Relaxed crystal structures

Ga3AlO6 (P21/m), relaxed in HSE06:
{"group": "P2_1/m", "cell": {"a": 12.148, "b": 2.998, "c": 5.765, "beta": 104.02}, "sites": [["Ga", "2e", 0.8463, 0.25, 0.8023], ["Ga", "2e", 0.3348, 0.75, 0.7886], ["Al", "2e", 0.0883, 0.25, 0.6786], ["Ga", "2e", 0.593, 0.75, 0.6879], ["O", "2e", 0.9162, 0.25, 0.1222], ["O", "2e", 0.411, 0.75, 0.1039], ["O", "2e", 0.9267, 0.25, 0.5628], ["O", "2e", 0.4221, 0.75, 0.5636], ["O", "2e", 0.2427, 0.25, 0.2529], ["O", "2e", 0.7547, 0.75, 0.2637]]}

ScGaO3 (C2/m), relaxed in HSE06:
{"group": "C2/m", "cell": {"a": 12.813, "b": 3.168, "c": 5.947, "beta": 102.32}, "sites": [["Ga", "4i", 0.09, 0, 0.7912], ["Sc", "4i", 0.3451, 0, 0.688], ["O", "4i", 0.1563, 0, 0.0962], ["O", "4i", 0.1727, 0, 0.5691], ["O", "4i", 0.488, 0, 0.2549]]}

ScGa3O6 (P-1), relaxed in HSE06:
{"group": "P-1", "cell": {"a": 6.474, "b": 6.212, "c": 5.873, "alpha": 90.13, "beta": 102.86, "gamma": 76.13}, "sites": [["Ga", "2i", 0.1757, 0.9527, 0.79], ["Ga", "2i", 0.1832, 0.4564, 0.7916], ["Sc", "2i", 0.6846, 0.8271, 0.6905], ["Ga", "2i", 0.6881, 0.3288, 0.6878], ["O", "2i", 0.3213, 0.9086, 0.0998], ["O", "2i", 0.3169, 0.4322, 0.1024], ["O", "2i", 0.3381, 0.9069, 0.5612], ["O", "2i", 0.3535, 0.4192, 0.5708], ["O", "2i", 0.985, 0.7528, 0.2523], ["O", "2i", 0.9841, 0.2567, 0.2601]]}

ScGa3O6 (P21/m), relaxed in HSE06:
{"group": "P2_1/m", "cell": {"a": 12.513, "b": 3.109, "c": 5.882, "beta": 102.94}, "sites": [["Ga", "2e", 0.8292, 0.25, 0.7771], ["Ga", "2e", 0.3491, 0.75, 0.8061], ["Sc", "2e", 0.0965, 0.25, 0.6968], ["Ga", "2e", 0.5886, 0.75, 0.6794], ["O", "2e", 0.9028, 0.25, 0.0825], ["O", "2e", 0.4153, 0.75, 0.1189], ["O", "2e", 0.9191, 0.25, 0.5651], ["O", "2e", 0.4265, 0.75, 0.568], ["O", "2e", 0.2528, 0.25, 0.2718], ["O", "2e", 0.7329, 0.75, 0.2408]]}

Sc2Ga4O9 (C2/m), relaxed in HSE06:
{"group": "C2/m", "cell": {"a": 37.814, "b": 3.13, "c": 5.905, "beta": 102.71}, "sites": [["Ga", "4i", 0.0301, 0, 0.7917], ["Ga", "4i", 0.6416, 0, 0.2273], ["Ga", "4i", 0.7007, 0, 0.8093], ["Ga", "4i", 0.2208, 0, 0.322], ["Sc", "4i", 0.5536, 0, 0.3159], ["Sc", "4i", 0.1176, 0, 0.7031], ["O", "4i", 0.0535, 0, 0.0976], ["O", "4i", 0.0592, 0, 0.5755], ["O", "4i", 0.5032, 0, 0.7438], ["O", "4i", 0.6176, 0, 0.9224], ["O", "4i", 0.6123, 0, 0.4422], ["O", "4i", 0.1685, 0, 0.2752], ["O", "4i", 0.1739, 0, 0.7637], ["O", "4i", 0.7221, 0, 0.1213], ["O", "4i", 0.7258, 0, 0.569]]}

Sc3Ga5O12 (P21/m), relaxed in HSE06:
{"group": "P2_1/m", "cell": {"a": 25.309, "b": 3.14, "c": 5.916, "beta": 102.61}, "sites": [["Ga", "2e", 0.0824, 0.25, 0.2147], ["Ga", "2e", 0.1728, 0.25, 0.7978], ["Ga", "2e", 0.3384, 0.75, 0.2294], ["Ga", "2e", 0.4268, 0.75, 0.8108], ["Ga", "2e", 0.4564, 0.25, 0.3225], ["Sc", "2e", 0.0481, 0.75, 0.6912], ["Sc", "2e", 0.2072, 0.75, 0.321], ["Sc", "2e", 0.303, 0.25, 0.706], ["O", "2e", 0.0478, 0.25, 0.9089], ["O", "2e", 0.0394, 0.25, 0.4324], ["O", "2e", 0.1225, 0.75, 0.2621], ["O", "2e", 0.2074, 0.25, 0.1035], ["O", "2e", 0.2158, 0.25, 0.58], ["O", "2e", 0.1328, 0.75, 0.7504], ["O", "2e", 0.3029, 0.75, 0.9248], ["O", "2e", 0.2949, 0.75, 0.4456], ["O", "2e", 0.3784, 0.25, 0.2767], ["O", "2e", 0.3869, 0.25, 0.7657], ["O", "2e", 0.4585, 0.75, 0.1224], ["O", "2e", 0.464, 0.75, 0.5694]]}

Ga2SiO5 (Pnnm), relaxed in HSE06:
{"group": "Pnnm", "cell": {"a": 7.997, "b": 8.128, "c": 5.746}, "sites": [["Ga", "4e", 0, 0, 0.2424], ["Ga", "4g", 0.3679, 0.1401, 0.5], ["Si", "4g", 0.2464, 0.2545, 0], ["O", "4g", 0.4193, 0.3653, 0.5], ["O", "4g", 0.4216, 0.3617, 0], ["O", "4g", 0.1055, 0.3987, 0], ["O", "8h", 0.2308, 0.1392, 0.232]]}

Sc2Ga4O9 (C2/m), relaxed in HSE06:
{"group": "C2/m", "cell": {"a": 12.626, "b": 3.125, "c": 17.727, "beta": 102.81}, "sites": [["Ga", "4i", 0.0975, 0, 0.2704], ["Ga", "4i", 0.0824, 0, 0.592], ["Ga", "4i", 0.0916, 0, 0.931], ["Ga", "4i", 0.3392, 0, 0.5604], ["Sc", "4i", 0.3497, 0, 0.2327], ["Sc", "4i", 0.3434, 0, 0.8934], ["O", "4i", 0.1598, 0, 0.0334], ["O", "4i", 0.1632, 0, 0.3738], ["O", "4i", 0.1525, 0, 0.6941], ["O", "4i", 0.1759, 0, 0.1933], ["O", "4i", 0.1741, 0, 0.5215], ["O", "4i", 0.1695, 0, 0.8537], ["O", "4i", 0.4885, 0, 0.0854], ["O", "4i", 0.5002, 0, 0.4227], ["O", "4i", 0.4821, 0, 0.7467]]}

Sc2Ga4O9 (P-3c1), relaxed in HSE06:
{"group": "P-3c1", "cell": {"a": 5.618, "c": 11.626}, "sites": [["Ga", "2b", 0, 0, 0], ["Ga", "6f", 0.3288, 0, 0.25], ["Sc", "4d", "1/3", "2/3", 0.0199], ["O", "2a", 0, 0, 0.25], ["O", "4d", "1/3", "2/3", 0.226], ["O", "12g", 0.3345, 0.0285, 0.0829]]}
